Relaxed point defects in In2SiSe (I-42d)

Each is one defect in a periodic cell, named by the atoms that it adds and removes. Nearby atoms may have rearranged, and its site needn't be the most stable one. Unless it was free, the lattice is the bulk crystal's, which may come from another functional.

One interstitial Si atom (In24Se12Si13, charge +1, atomic moments summing to 0.5 μB), loosely relaxed in r2SCAN+rVV10:
49
Lattice="3.0401 -9.1204 -6.1817 3.0401 9.1204 -6.1817 9.1204 -3.0401 6.1817" pbc="T T T"
Si 6.011 -3.12 -9.383
Se 9.103 -0.015 -9.264
Si 6.065 3.066 -9.243
In 7.55 -1.71 -7.769
In 4.555 1.732 -7.672
In 4.568 -4.427 -7.626
Si 3.088 -9.1 -6.164
Si 9.087 -3.059 -6.216
Si 3.034 -3.031 -6.161
Se 6.05 -0.005 -6.202
Se 12.168 -0.019 -6.171
Si 9.11 3.01 -6.183
Se 6.089 -6.095 -6.149
Si 2.995 3.139 -6.085
In 10.453 -1.516 -4.688
In 4.39 -7.586 -4.585
In 7.784 -4.571 -4.625
In 13.812 -4.369 -4.562
In 4.42 -1.535 -4.63
In 7.749 1.497 -4.642
In 4.672 4.591 -4.631
Si 9.11 -6.109 -3.083
Se 6.095 -3.051 -3.109
Si 3.053 -0.041 -3.087
Si 9.087 -0.049 -3.126
Se 12.104 -2.967 -3.026
Se 6.122 2.96 -3.031
In 10.633 1.358 -1.677
In 10.657 -4.766 -1.575
In 4.603 -4.723 -1.56
In 7.588 4.77 -1.588
In 10.633 -10.853 -1.51
In 7.603 -7.465 -1.522
In 1.521 -1.367 -1.536
In 7.591 -1.381 -1.547
In 4.529 1.342 -1.533
Se 9.098 -3.097 -0.051
Se 3.137 -2.975 -0.055
Si 6.078 -0.01 -0.026
Se 9.148 3.089 0.022
In 10.795 -7.608 1.55
In 7.409 -4.571 1.523
In 10.776 -1.671 1.503
In 7.389 1.517 1.521
Si 10.751 1.542 1.497
In 4.744 -1.47 1.576
Se 9.119 -6.057 3.071
Si 6.09 -3.036 3.067
Se 9.119 -0.035 3.083

One interstitial Si atom (In24Se12Si13, charge -1, atomic moments summing to 0.5 μB), loosely relaxed in r2SCAN+rVV10:
49
Lattice="3.0401 -9.1204 -6.1817 3.0401 9.1204 -6.1817 9.1204 -3.0401 6.1817" pbc="T T T"
Si 6.004 -3.289 -9.516
In 7.598 -1.72 -8.35
In 4.229 1.711 -8.135
In 4.536 -4.357 -7.71
Se 6.464 0.501 -7.427
Si 3.049 -9.086 -6.181
Se 6.096 -6.017 -6.2
Si 3.095 -2.839 -6.23
Si 3.153 2.834 -6.121
Se 6.067 6.043 -6.129
Si 8.559 -2.394 -6.008
Si 8.995 2.895 -6.039
Si 6.852 -0.68 -5.447
In 4.366 -7.505 -4.658
In 13.845 -4.608 -4.723
In 10.48 -1.277 -4.689
In 4.566 4.323 -4.653
In 7.726 -4.425 -4.612
In 4.603 -1.537 -4.592
In 7.898 1.392 -4.24
Se 11.983 -3.139 -3.356
Se 6.221 -9.06 -3.346
Si 2.896 -5.956 -3.223
Si 9.068 -6.051 -3.136
Si 3.076 -0.112 -3.076
Se 12.124 3.032 -3.025
Si 8.967 6.044 -2.957
Se 6.01 -3.196 -2.853
Se 6.138 3.034 -2.896
Si 9.393 -0.015 -2.76
In 10.612 -10.819 -1.563
In 7.505 -7.374 -1.557
In 10.559 -4.693 -1.563
In 1.516 -1.377 -1.511
In 7.67 -1.447 -1.528
In 4.527 1.314 -1.524
In 4.41 -4.911 -1.429
In 10.805 1.398 -1.236
In 7.299 4.967 -1.232
Se 9.161 -9.005 -0.07
Si 6.153 -0.013 -0.054
Se 9.066 3.07 -0.013
Se 9.05 -3.134 0.135
In 10.809 -7.374 1.44
In 4.855 -1.563 1.474
In 7.438 1.52 1.547
In 10.79 -1.629 1.605
In 7.272 -4.643 1.669
Se 9.116 -0.018 3.095

One interstitial In atom (In25Se12Si12, charge +3), relaxed in r2SCAN+rVV10:
49
Lattice="3.0401 -9.1204 -6.1817 3.0401 9.1204 -6.1817 9.1204 -3.0401 6.1817" pbc="T T T"
Si 6.183 -3.119 -9.268
Se 9.068 -0.005 -9.265
In 4.555 1.614 -7.81
In 4.629 -4.439 -7.558
In 7.59 -1.565 -7.634
Si 9.059 -3.082 -6.189
Si 3.052 -3.017 -6.172
Se 6.033 0.048 -6.162
Se 12.141 0.002 -6.166
Si 3.081 3.107 -6.182
Se 6.107 -6.129 -6.111
In 10.458 -1.533 -4.7
In 4.686 4.557 -4.667
In 4.369 -7.558 -4.575
In 7.73 -4.564 -4.593
In 13.901 -4.416 -4.607
In 4.429 -1.549 -4.617
In 7.805 1.522 -4.632
Si 9.07 -6.079 -3.055
Si 3.004 -6.014 -3.063
Se 6.073 -3.052 -3.081
Se 12.116 -3.061 -3.094
Si 9.104 -0.071 -3.119
Si 3.091 -0.034 -3.076
Se 6.11 2.979 -3.068
In 10.683 1.368 -1.745
In 7.506 4.803 -1.655
In 10.641 -4.773 -1.555
In 1.527 -1.368 -1.565
In 7.561 -7.467 -1.535
In 4.584 -4.725 -1.532
In 7.594 -1.387 -1.548
In 4.544 1.354 -1.521
In 10.525 -10.882 -1.427
Se 9.129 -3.067 -0.053
Si 6.086 -6.079 0.002
Se 3.107 -2.99 -0.038
Si 0.085 0.046 -0.013
Si 6.06 -0.043 -0.034
Se 9.115 3.078 -0.042
In 10.791 -7.592 1.519
In 7.45 -4.55 1.511
In 10.82 -1.696 1.501
In 7.255 1.53 1.526
In 4.708 -1.487 1.579
In 10.663 1.524 1.556
Se 9.146 -6.033 3.046
Si 6.099 -3.036 3.056
Se 9.089 -0.037 3.095

One interstitial In atom (In25Se12Si12, charge +1), relaxed in r2SCAN+rVV10:
49
Lattice="3.0401 -9.1204 -6.1817 3.0401 9.1204 -6.1817 9.1204 -3.0401 6.1817" pbc="T T T"
Si 6.096 -3.021 -9.293
Si 5.989 2.975 -9.26
In 4.616 -4.394 -7.746
In 7.595 -1.67 -7.737
In 4.473 1.624 -7.713
Se 6.068 -6.142 -6.209
Si 9.102 -3.023 -6.181
Si 15.193 -3.041 -6.174
Se 6.079 0.01 -6.167
Se 12.145 -0.02 -6.172
Si 9.101 3.028 -6.126
Se 6.108 6.066 -6.149
In 7.711 -4.588 -4.722
In 4.377 -1.562 -4.726
In 4.373 -7.618 -4.607
In 13.819 -4.572 -4.647
In 10.441 -1.516 -4.613
In 7.751 1.517 -4.566
In 4.401 4.579 -4.648
In 10.316 -7.462 -4.421
Se 5.88 -3.258 -3.217
Se 6.079 -9.118 -3.096
Se 12.113 -3.074 -3.104
Se 6.089 3.096 -3.073
Si 8.931 -5.957 -2.961
Si 9.12 -0.003 -3.009
Si 3.296 -0.112 -2.943
In 7.333 -1.55 -1.826
In 10.911 1.568 -1.846
In 10.656 -10.806 -1.551
In 7.531 -7.493 -1.477
In 4.453 -4.856 -1.485
In 10.608 -4.7 -1.529
In 1.605 -1.309 -1.462
In 4.728 1.407 -1.482
In 7.625 4.766 -1.52
Si 12.149 -6.112 -0.078
Se 9.181 -2.99 0.034
In 9.152 -0.012 -0.037
Si 12.096 0.035 -0.004
Se 9.107 3.031 0.002
Si 6.216 -0.017 0.056
In 10.851 -7.636 1.487
In 7.442 -4.48 1.479
In 4.733 -1.51 1.558
In 11.08 -1.602 1.773
Se 9.316 -5.87 2.916
Si 6.097 -3.029 3.09
Se 9.158 0.008 3.12

One interstitial In atom (In25Se12Si12, charge +2, atomic moments summing to 0.6 μB), relaxed in r2SCAN+rVV10:
49
Lattice="3.0401 -9.1204 -6.1817 3.0401 9.1204 -6.1817 9.1204 -3.0401 6.1817" pbc="T T T"
Si 6.153 -3.071 -9.263
Se 9.095 0.007 -9.264
In 4.58 1.634 -7.783
In 7.607 -1.595 -7.655
In 4.617 -4.432 -7.582
Si 9.082 -3.065 -6.183
Si 3.046 -3.024 -6.169
Se 6.049 0.025 -6.171
Se 12.148 -0.008 -6.159
Si 3.068 3.061 -6.19
Se 6.118 -6.112 -6.131
In 10.465 -1.531 -4.676
In 4.616 4.57 -4.672
In 4.395 -7.569 -4.596
In 7.76 -4.564 -4.602
In 13.889 -4.414 -4.596
In 4.43 -1.548 -4.621
In 7.786 1.516 -4.639
Si 9.104 -6.086 -3.064
Si 3.027 -6.041 -3.081
Se 6.085 -3.055 -3.085
Se 12.127 -3.044 -3.083
Si 9.1 -0.052 -3.117
Si 3.083 -0.043 -3.072
Se 6.086 2.993 -3.096
In 10.67 1.365 -1.709
In 7.494 4.798 -1.654
In 10.651 -4.757 -1.553
In 1.524 -1.374 -1.553
In 7.591 -7.461 -1.532
In 4.584 -4.733 -1.542
In 7.596 -1.381 -1.55
In 4.55 1.36 -1.537
In 10.537 -10.9 -1.441
Se 9.085 3.148 -0.1
Si 6.087 -6.089 -0.002
Se 9.114 -3.072 -0.038
Se 3.108 -3.001 -0.032
Si 0.072 0.033 -0.003
Si 6.076 -0.016 -0.037
In 10.795 -7.601 1.529
In 7.425 -4.551 1.524
In 10.81 -1.685 1.515
In 7.329 1.53 1.525
In 4.724 -1.471 1.564
In 10.604 1.524 1.554
Se 9.135 -6.043 3.054
Si 6.068 -3.034 3.057
Se 9.064 -0.108 3.175

Se in place of one In atom (In23Se13Si12, charge +1), loosely relaxed in r2SCAN+rVV10:
48
Lattice="3.0401 -9.1204 -6.1817 3.0401 9.1204 -6.1817 9.1204 -3.0401 6.1817" pbc="T T T"
Si 6.032 0.169 -12.219
Si 5.992 2.824 -9.4
Si 6.113 -2.997 -9.348
Se 9.156 -0.218 -9.128
In 4.519 -4.293 -7.842
In 7.605 -1.8 -7.654
In 4.499 1.518 -7.718
Se 6.111 -5.867 -6.393
Se 6.085 -0.047 -6.162
Si 3.094 3.047 -6.216
Si 9.156 -3.113 -6.13
Se 12.148 -0.015 -6.131
Se 4.309 -7.583 -4.651
In 4.446 4.601 -4.699
In 7.729 -4.604 -4.629
In 13.767 -4.499 -4.559
In 4.366 -1.51 -4.599
In 10.407 -1.503 -4.615
In 7.741 1.539 -4.638
Si 9.077 -6.155 -3.088
Se 6.054 -3.064 -3.101
Se 12.034 -3.09 -3.059
Si 9.085 0.029 -3.072
Si 3.05 0.057 -3.069
Se 6.116 3.116 -3.116
In 4.583 -4.865 -1.673
In 10.627 -10.68 -1.563
In 7.564 -7.542 -1.568
In 10.698 1.357 -1.593
In 4.564 1.475 -1.572
In 10.501 -4.762 -1.49
In 7.541 -1.333 -1.539
In 7.654 4.732 -1.52
In 1.601 -1.233 -1.397
Se 3.131 -3.083 -0.06
Si 6.102 -6.116 -0.021
Si 12.159 -6.042 -0.015
Se 9.091 -2.998 0.004
Si 6.029 0.058 -0.01
Se 9.201 3.05 -0.007
In 10.81 -7.586 1.503
In 7.497 -4.609 1.536
In 10.825 -1.501 1.527
In 7.453 1.56 1.492
In 4.791 -1.531 1.587
Se 9.114 0.038 3.045
Si 6.179 -3.093 3.108
Se 9.225 -6.03 3.158

Se in place of one In atom (In23Se13Si12, charge +2, atomic moments summing to 0.5 μB), loosely relaxed in r2SCAN+rVV10:
48
Lattice="3.0401 -9.1204 -6.1817 3.0401 9.1204 -6.1817 9.1204 -3.0401 6.1817" pbc="T T T"
Si 6.049 0.136 -12.204
Si 6.001 2.815 -9.408
Si 6.154 -3.034 -9.318
Se 9.162 -0.227 -9.132
In 4.456 -4.272 -7.852
In 4.528 1.508 -7.701
In 7.609 -1.79 -7.63
Se 6.086 -5.84 -6.413
Se 12.143 0.014 -6.157
Si 3.112 3.031 -6.205
Si 9.211 -3.113 -6.119
Se 6.098 -0.059 -6.139
Se 4.306 -7.604 -4.658
In 7.651 -4.552 -4.665
In 4.476 4.572 -4.692
In 4.337 -1.488 -4.605
In 10.458 -1.508 -4.588
In 7.768 1.528 -4.644
In 13.764 -4.533 -4.514
Si 9.078 -6.107 -3.14
Se 6.019 -3.051 -3.097
Si 9.107 0.031 -3.065
Si 3.023 0.071 -3.054
Se 6.141 3.095 -3.112
Se 12.058 -3.107 -3.026
In 4.568 -4.868 -1.669
In 7.554 -7.508 -1.611
In 7.541 -1.336 -1.561
In 10.729 1.347 -1.586
In 4.556 1.489 -1.576
In 10.615 -10.687 -1.539
In 10.457 -4.738 -1.484
In 7.672 4.709 -1.535
In 1.604 -1.27 -1.396
Si 6.105 -6.112 -0.028
Si 12.123 -6.022 -0.015
Se 3.134 -3.094 -0.05
Se 9.071 -2.98 0.011
Si 6.023 0.06 -0.025
Se 9.228 3.052 -0.004
In 10.799 -7.59 1.499
In 7.499 -4.616 1.536
In 10.806 -1.489 1.528
In 7.455 1.573 1.456
In 4.798 -1.544 1.578
Se 9.085 0.051 3.041
Si 6.189 -3.093 3.108
Se 9.227 -6.036 3.157

In in place of one Se atom (In25Se11Si12, charge +1), relaxed in r2SCAN+rVV10:
48
Lattice="3.0401 -9.1204 -6.1817 3.0401 9.1204 -6.1817 9.1204 -3.0401 6.1817" pbc="T T T"
Si 6.034 -3.149 -9.479
In 7.582 -1.668 -8.131
In 4.556 1.593 -8.112
In 4.614 -4.35 -7.727
Si 8.959 -2.845 -6.254
Se 6.132 -5.993 -6.158
Si 15.176 -3.011 -6.164
Si 3.244 -2.801 -6.189
In 6.069 -0.03 -6.248
Si 3.175 2.793 -6.232
Se 6.079 6.044 -6.163
Si 8.961 2.837 -6.086
In 10.48 -1.373 -4.791
In 4.431 -7.537 -4.706
In 13.766 -4.59 -4.734
In 4.444 4.42 -4.727
In 7.805 -4.454 -4.606
In 4.514 -1.47 -4.308
In 7.689 1.433 -4.294
Se 12.029 -3.05 -3.295
Se 6.144 -9.062 -3.219
Si 3.057 -5.982 -3.222
Si 9.131 -6.023 -3.055
Se 12.156 3.007 -3.079
Si 9.087 6.094 -3.071
Si 9.207 -0.104 -2.982
Se 6.029 3.072 -2.97
Se 6.094 -3.135 -2.91
Si 2.967 -0.009 -2.947
In 10.689 -10.791 -1.602
In 7.568 -7.4 -1.534
In 4.496 -4.828 -1.46
In 10.667 -4.658 -1.519
In 1.453 -1.419 -1.46
In 10.74 1.296 -1.499
In 4.522 1.36 -1.454
In 7.53 4.813 -1.507
In 7.664 -1.445 -1.445
Se 9.214 -9.028 -0.064
Se 9.076 3.015 -0.075
Si 6.132 0.01 -0.008
Se 9.067 -3.149 0.129
In 10.889 -7.418 1.452
In 4.767 -1.529 1.492
In 7.309 -4.685 1.625
In 10.802 -1.592 1.576
In 7.428 1.542 1.578
Se 9.17 0.038 3.084

In in place of one Se atom (In25Se11Si12, charge +3), relaxed in r2SCAN+rVV10:
48
Lattice="3.0401 -9.1204 -6.1817 3.0401 9.1204 -6.1817 9.1204 -3.0401 6.1817" pbc="T T T"
Si 5.98 -3.084 -9.417
In 4.369 1.838 -8.149
In 7.661 -1.802 -8.023
In 4.602 -4.433 -7.737
Se 6.135 -6.042 -6.188
Si 3.104 -3.01 -6.219
Si 8.995 -2.945 -6.176
Si 3.101 2.899 -6.179
Se 6.091 6.059 -6.182
Si 9.074 2.92 -6.147
In 5.813 0.205 -6.016
In 13.838 -4.56 -4.807
In 4.454 -7.597 -4.742
In 10.476 -1.444 -4.75
In 4.429 4.522 -4.702
In 7.77 -4.542 -4.595
In 4.246 -1.788 -4.298
In 7.933 1.644 -4.279
Se 12.096 -3.055 -3.262
Si 3.124 -6.032 -3.212
Se 6.083 -9.084 -3.142
Si 9.142 -6.063 -3.068
Si 3.067 0.084 -3.053
Se 12.145 2.987 -3.1
Si 9.075 6.085 -3.092
Si 9.142 -0.154 -2.997
Se 6.047 3.083 -3.031
Se 6.077 -3.145 -2.94
In 10.691 -10.812 -1.648
In 1.55 -1.458 -1.587
In 7.615 -7.449 -1.547
In 10.659 -4.68 -1.548
In 10.639 1.337 -1.521
In 4.602 1.375 -1.465
In 7.547 4.797 -1.522
In 4.507 -4.806 -1.446
In 7.583 -1.437 -1.432
Se 9.165 -9.145 -0.067
Si 0.062 0.023 -0.103
Se 9.08 3.039 -0.062
Si 6.114 0.014 0.04
Se 9.093 -3.122 0.06
In 10.754 -7.584 1.466
In 10.74 -1.58 1.53
In 4.722 -1.501 1.539
In 7.372 -4.605 1.589
In 7.459 1.546 1.57
Se 9.164 0.014 3.055

In in place of one Se atom (In25Se11Si12, charge -1), relaxed in r2SCAN+rVV10:
48
Lattice="3.0401 -9.1204 -6.1817 3.0401 9.1204 -6.1817 9.1204 -3.0401 6.1817" pbc="T T T"
Si 6.054 0.039 -12.295
Si 5.996 -3.136 -9.413
In 7.312 -1.5 -7.966
In 4.815 1.357 -7.967
In 4.505 -4.404 -7.757
Se 6.102 -6.07 -6.27
Si 8.857 -2.822 -6.246
Se 12.114 -0.023 -6.211
Si 3.359 2.783 -6.211
Se 6.1 6.081 -6.126
In 6.113 0.005 -5.786
In 4.43 -7.496 -4.677
In 13.742 -4.603 -4.712
In 7.735 -4.516 -4.667
In 10.343 -1.435 -4.668
In 4.393 -1.717 -4.601
In 4.469 4.47 -4.647
In 7.831 1.669 -4.503
Si 9.12 -6.068 -3.152
Se 12.043 -3.063 -3.228
Se 6.081 -9.06 -3.149
Si 3.049 -6.005 -3.128
Si 3.021 -0.154 -3.073
Se 6.066 -3.146 -2.986
Si 9.176 0.086 -2.996
Se 12.166 3.046 -3.027
Se 6.108 3.135 -2.956
In 10.681 -10.777 -1.554
In 7.599 -7.396 -1.553
In 10.623 -4.723 -1.565
In 7.613 -1.362 -1.568
In 4.554 1.3 -1.615
In 10.858 1.2 -1.468
In 7.503 4.902 -1.48
In 4.561 -4.796 -1.444
In 1.489 -1.345 -1.441
Se 9.105 3.028 -0.114
Si 12.078 -6.139 -0.013
Se 9.165 -3.006 -0.001
Si 6.088 0.005 -0.033
Si 6.18 -6.033 0.087
In 10.708 -7.605 1.528
In 10.915 -1.593 1.541
In 4.747 -1.481 1.548
In 7.464 1.54 1.484
In 7.491 -4.487 1.591
Se 9.155 -0.027 2.996
Si 6.076 -2.994 3.127

In in place of one Se atom (In25Se11Si12, charge -3), relaxed in r2SCAN+rVV10:
48
Lattice="3.0401 -9.1204 -6.1817 3.0401 9.1204 -6.1817 9.1204 -3.0401 6.1817" pbc="T T T"
Si 6.169 -3.102 -9.258
Si 5.97 3.092 -9.248
In 4.547 -4.35 -7.716
In 7.62 -1.648 -7.708
In 4.53 1.563 -7.747
Si 9.132 -3.111 -6.265
Se 6.048 -6.108 -6.186
In 6.063 -0.035 -6.246
Se 12.118 -0.038 -6.21
Se 6.083 6.069 -6.17
Si 15.154 -3.041 -6.089
Si 9.147 3.03 -6.092
In 7.759 -4.57 -4.669
In 4.473 -1.533 -4.67
In 10.35 -1.521 -4.693
In 7.613 1.511 -4.675
In 4.367 4.487 -4.673
In 4.35 -7.554 -4.566
In 13.846 -4.588 -4.512
Se 6.13 -9.122 -3.171
Se 12.042 -3.032 -3.193
Si 9.09 -6.103 -3.098
Si 3.003 -0.101 -3.099
Si 9.134 0.111 -3.148
Se 6.081 -3.122 -3.045
Se 6.066 3.094 -3.012
In 10.648 -4.727 -1.596
In 7.648 -1.337 -1.647
In 4.529 1.324 -1.595
In 10.642 -10.824 -1.53
In 7.558 -7.435 -1.535
In 4.576 -4.809 -1.516
In 1.479 -1.324 -1.469
In 10.641 1.371 -1.541
In 7.672 4.683 -1.519
Si 6.101 -0.024 -0.069
Si 12.171 -0.001 -0.1
Si 12.109 -6.061 0.006
Se 9.173 -2.991 -0.042
Se 9.145 3.009 0.069
In 10.771 -7.585 1.493
In 7.503 -4.507 1.487
In 4.751 -1.525 1.509
In 10.885 -1.502 1.536
In 7.405 1.489 1.539
Se 9.118 -6.042 3.101
Si 6.107 -3.052 3.071
Se 9.116 -0.015 3.091

In in place of one Se atom (In25Se11Si12, charge +2, atomic moments summing to 0.5 μB), relaxed in r2SCAN+rVV10:
48
Lattice="3.0401 -9.1204 -6.1817 3.0401 9.1204 -6.1817 9.1204 -3.0401 6.1817" pbc="T T T"
Si 6.003 -3.118 -9.451
In 7.608 -1.736 -8.066
In 4.465 1.687 -8.109
In 4.601 -4.4 -7.742
Se 6.129 -6.023 -6.178
Si 3.164 -2.925 -6.209
Si 8.976 -2.892 -6.21
In 6.006 0.045 -6.17
Si 3.135 2.85 -6.207
Se 6.086 6.048 -6.176
Si 9.01 2.877 -6.117
In 13.791 -4.575 -4.768
In 10.469 -1.403 -4.761
In 4.441 -7.57 -4.724
In 4.437 4.47 -4.715
In 7.782 -4.504 -4.606
In 4.351 -1.634 -4.319
In 7.785 1.539 -4.293
Se 12.05 -3.059 -3.276
Se 6.106 -9.081 -3.181
Si 3.084 -6.02 -3.215
Si 9.124 -6.052 -3.065
Se 12.153 2.996 -3.092
Si 9.084 6.093 -3.086
Si 9.173 -0.116 -2.985
Si 3.003 0.046 -2.992
Se 6.035 3.092 -2.991
Se 6.077 -3.138 -2.939
In 10.693 -10.801 -1.628
In 7.578 -7.43 -1.545
In 4.503 -4.821 -1.465
In 10.651 -4.682 -1.534
In 1.501 -1.441 -1.518
In 10.693 1.323 -1.509
In 4.563 1.371 -1.465
In 7.542 4.816 -1.513
In 7.622 -1.444 -1.448
Se 9.183 -9.092 -0.071
Se 9.074 3.03 -0.069
Si 6.119 0.007 0.007
Se 9.075 -3.138 0.09
In 10.811 -7.521 1.457
In 10.768 -1.584 1.546
In 4.741 -1.515 1.512
In 7.337 -4.652 1.607
In 7.435 1.542 1.567
Se 9.161 0.025 3.059
Si 9.133 -3.017 6.142

In in place of one Se atom (In25Se11Si12, charge -2, atomic moments summing to 0.5 μB), relaxed in r2SCAN+rVV10:
48
Lattice="3.0401 -9.1204 -6.1817 3.0401 9.1204 -6.1817 9.1204 -3.0401 6.1817" pbc="T T T"
Si 6.07 -3.124 -9.329
In 4.627 1.523 -7.853
In 7.5 -1.63 -7.835
In 4.519 -4.381 -7.722
Si 9.028 -3.005 -6.252
Se 6.066 -6.096 -6.216
Se 12.116 -0.034 -6.211
Si 3.157 2.941 -6.24
Se 6.089 6.065 -6.155
Si 15.157 -3.035 -6.109
In 6.088 -0.016 -6.088
Si 9.174 3.053 -6.093
In 7.751 -4.56 -4.662
In 10.346 -1.482 -4.681
In 4.414 4.485 -4.662
In 4.379 -7.55 -4.619
In 13.792 -4.595 -4.604
In 4.449 -1.599 -4.637
In 7.684 1.585 -4.612
Se 6.104 -9.11 -3.163
Se 12.039 -3.041 -3.206
Si 9.102 -6.096 -3.11
Si 2.996 -6.016 -3.109
Si 3.008 -0.127 -3.084
Si 9.143 0.11 -3.096
Se 12.158 3.056 -3.061
Se 6.077 -3.127 -3.025
Se 6.074 3.112 -2.99
In 10.639 -4.728 -1.577
In 7.633 -1.342 -1.621
In 4.531 1.314 -1.6
In 10.651 -10.811 -1.542
In 7.566 -7.428 -1.541
In 4.579 -4.801 -1.494
In 1.48 -1.345 -1.463
In 10.716 1.303 -1.507
In 7.608 4.768 -1.503
Si 6.093 -0.014 -0.058
Si 12.1 -6.087 0.009
Se 9.166 -2.994 -0.03
Se 9.121 3.013 -0.011
In 10.739 -7.594 1.503
In 7.503 -4.503 1.525
In 4.752 -1.513 1.521
In 10.885 -1.548 1.548
In 7.421 1.501 1.522
Si 6.094 -3.036 3.087
Se 9.128 -0.027 3.056

In in place of one Si atom (In25Se12Si11, charge -1), loosely relaxed in r2SCAN+rVV10:
48
Lattice="3.0401 -9.1204 -6.1817 3.0401 9.1204 -6.1817 9.1204 -3.0401 6.1817" pbc="T T T"
Si 6.047 -3.058 -9.245
Se 9.193 -0.016 -9.178
In 4.579 -4.443 -7.702
In 7.61 -1.712 -7.736
In 4.587 1.704 -7.732
Se 6.166 -6.051 -6.161
Si 3.059 -3.061 -6.181
Si 9.149 -3.029 -6.18
Se 6.123 0.01 -6.21
Se 12.131 0.04 -6.167
Si 3.05 3.047 -6.194
Se 6.088 6.048 -6.182
In 4.437 -1.503 -4.693
In 4.548 -7.573 -4.558
In 13.723 -4.585 -4.554
In 7.807 -4.531 -4.611
In 10.471 -1.492 -4.633
In 7.757 1.546 -4.621
In 4.372 4.587 -4.639
Se 12.131 2.963 -3.189
Si 3.09 -6.074 -3.081
Si 9.121 -6.091 -3.076
Se 6.073 -3.038 -3.099
Si 3.055 -0.036 -3.145
Si 9.091 -0.002 -3.083
Se 6.058 3.056 -3.089
Se 12.086 -3.009 -3.007
In 1.531 -1.478 -1.658
In 10.619 -10.679 -1.629
In 4.538 1.34 -1.574
In 10.634 1.346 -1.556
In 7.604 -7.411 -1.497
In 4.554 -4.711 -1.524
In 10.637 -4.748 -1.52
In 7.573 -1.363 -1.539
In 7.619 4.727 -1.549
Si 6.073 -6.055 0.014
Se 9.107 -3.045 -0.005
In 0.013 0.007 -0.002
Si 6.034 -0.019 -0.009
Se 9.077 2.997 -0.017
In 10.83 -7.642 1.535
In 7.418 -4.535 1.548
In 4.685 -1.544 1.537
In 10.812 -1.531 1.52
In 7.391 1.522 1.505
Se 9.131 0.067 2.989
Si 6.067 -3.013 3.078

Se in place of one Si atom (In64Se33Si31, charge +2), relaxed in r2SCAN+rVV10:
128
Lattice="12.1606 12.1606 0 -12.1606 12.1606 0 0 12.1606 12.3633" pbc="T T T"
Si -6.078 6.081 0.006
Si 0.002 6.115 0.004
Se -3.036 9.119 0.003
Se 3.041 9.119 0
Si -6.047 12.161 0.001
Si 0.002 12.162 0.001
Si 6.051 12.164 -0.001
Se -3.035 15.194 0
Se 3.042 15.192 0.002
Se 9.13 15.195 0.018
Si 0.001 18.207 0.001
Se 3.033 21.277 0.009
Se -0.002 24.315 0
In -1.367 4.62 1.542
In -4.719 7.613 1.538
In -7.399 10.64 1.535
In -1.356 10.647 1.545
In 4.704 10.64 1.549
In 1.357 13.68 1.544
In 7.397 13.685 1.536
In 4.72 16.712 1.537
In 1.368 19.706 1.536
In 1.366 7.623 1.555
In -4.702 13.686 1.552
In -7.428 16.738 1.568
In -1.365 16.704 1.555
In -4.734 19.747 1.57
In -10.701 13.819 1.661
In -1.467 22.665 1.665
Se 3.031 6.076 3.096
Si -0.005 9.129 3.095
Si 6.067 9.125 3.091
Se -9.123 12.154 3.056
Se -3.036 12.157 3.094
Se 3.036 12.157 3.092
Se 9.117 12.162 3.064
Si -6.071 15.201 3.091
Si 0.005 15.197 3.094
Si 6.075 15.208 3.1
Si 12.072 15.221 3.114
Se -3.033 18.237 3.096
Se 3.05 18.234 3.088
Se 9.107 18.243 3.094
Si 0.086 21.263 3.111
Si 6.084 21.279 3.098
In -1.515 7.758 4.632
In -4.55 10.485 4.632
In 1.524 10.479 4.628
In -1.521 13.843 4.629
In 4.554 13.833 4.633
In -7.58 13.853 4.65
In -10.639 16.555 4.633
In -4.557 16.559 4.645
In 1.519 16.561 4.63
In 7.598 16.562 4.639
In -7.602 19.921 4.646
In -1.518 19.925 4.635
In 4.565 19.921 4.638
In -4.58 22.62 4.653
In 1.545 22.668 4.673
In -1.543 25.975 4.68
Si 3.036 9.13 6.184
Se -6.068 12.154 6.189
Se 0.006 12.158 6.182
Si -3.034 15.195 6.185
Si 3.049 15.218 6.174
Si 9.107 15.209 6.194
Se -6.077 18.237 6.181
Se 0.006 18.246 6.172
Se 6.084 18.24 6.183
Si -3.03 21.288 6.181
Si 3.056 21.281 6.19
Si 9.12 21.271 6.174
Se -6.088 24.319 6.192
Se 0.001 24.315 6.185
Si 3.034 27.356 6.177
Se -0.001 30.385 6.176
In -1.648 10.62 7.689
In -4.393 13.679 7.728
In 1.659 13.708 7.69
In -7.758 16.718 7.715
In -1.696 16.744 7.711
In 4.402 16.73 7.727
In -10.461 19.741 7.712
In -4.399 19.765 7.717
In 1.674 19.775 7.73
In 7.762 19.762 7.726
In -7.765 22.799 7.732
In -1.682 22.8 7.739
In 4.404 22.807 7.733
In -4.402 25.84 7.736
In 1.684 25.846 7.735
In -1.672 28.875 7.735
Si 3.062 12.248 9.254
Se 0.007 15.198 9.302
Se 6.084 15.21 9.275
Si 9.117 18.24 9.267
Si -3.038 18.255 9.272
Si 3.045 18.253 9.265
Se -6.081 21.283 9.269
Se -0.001 21.281 9.273
Se 6.078 21.268 9.274
Si 9.105 24.237 9.253
Si -3.036 24.328 9.273
Si 3.035 24.319 9.27
Se 6.083 27.347 9.267
Se -0.001 27.352 9.272
Si 3.041 30.389 9.27
Se -0.001 33.434 9.306
In -1.656 13.63 10.7
In -10.504 22.861 10.702
In -4.574 16.893 10.794
In 1.523 16.928 10.828
In -7.583 19.584 10.794
In -1.523 19.618 10.815
In 4.553 19.604 10.826
In -4.542 22.955 10.812
In 1.519 22.965 10.82
In 7.548 22.954 10.827
In -7.542 25.69 10.827
In -1.515 25.676 10.821
In 4.545 25.686 10.808
In -4.547 29.042 10.829
In 1.527 29.023 10.813
In -1.518 31.717 10.829
Se 3.039 15.188 12.348
Si 6.082 18.243 12.359
Se 9.126 21.282 12.354
